Relaxed crystal structures

IrS2 (Fd-3m), relaxed in r2SCAN:
{"group": "Fd-3m", "origin": 2, "cell": {"a": 9.811}, "sites": [["Ir", "16d", 0.5, 0.5, 0.5], ["S", "32e", 0.2587, 0.2587, 0.2587]]}

IrS2 (C2/m), relaxed in r2SCAN:
{"group": "C2/m", "cell": {"a": 15.178, "b": 3.587, "c": 5.672, "beta": 97.97}, "sites": [["Ir", "2a", 0, 0, 0], ["Ir", "4i", 0.651, 0, 0.5612], ["S", "4i", 0.5916, 0, 0.9159], ["S", "4i", 0.0647, 0, 0.399], ["S", "4i", 0.2464, 0, 0.7224]]}

IrS2 (Pnma), relaxed in r2SCAN:
{"group": "Pnma", "cell": {"a": 10.146, "b": 3.577, "c": 5.78}, "sites": [["Ir", "4c", 0.1405, 0.25, 0.114], ["S", "4c", 0.2316, 0.25, 0.4818], ["S", "4c", 0.0044, 0.25, 0.78]]}

IrS2 (Pnnm), relaxed in r2SCAN:
{"group": "Pnnm", "cell": {"a": 4.869, "b": 5.662, "c": 3.626}, "sites": [["Ir", "2a", 0, 0, 0], ["S", "4g", 0.2334, 0.3637, 0]]}

IrS2 (C2/m), relaxed in r2SCAN:
{"group": "I2/m", "cell": {"a": 12.854, "b": 3.572, "c": 9.939, "beta": 99.03}, "sites": [["Ir", "4i", 0.1495, 0, 0.8269], ["Ir", "4i", 0.6307, 0, 0.6813], ["S", "4i", 0.0914, 0, 0.0316], ["S", "4i", 0.5343, 0, 0.2433], ["S", "4i", 0.7695, 0, 0.3744], ["S", "4i", 0.1864, 0, 0.3352]]}

IrS2 (Pbcn), relaxed in r2SCAN:
{"group": "Pbcn", "cell": {"a": 4.901, "b": 6.734, "c": 6.085}, "sites": [["Ir", "4c", 0, 0.1445, 0.25], ["S", "8d", 0.2382, 0.3991, 0.4295]]}

IrS2 (Pbcn), relaxed in r2SCAN:
{"group": "Pbcn", "cell": {"a": 4.882, "b": 6.725, "c": 12.196}, "sites": [["Ir", "4a", 0, 0, 0], ["Ir", "4c", 0, 0.2891, 0.25], ["S", "8d", 0.2687, 0.2414, 0.0907], ["S", "8d", 0.7416, 0.0423, 0.1602]]}
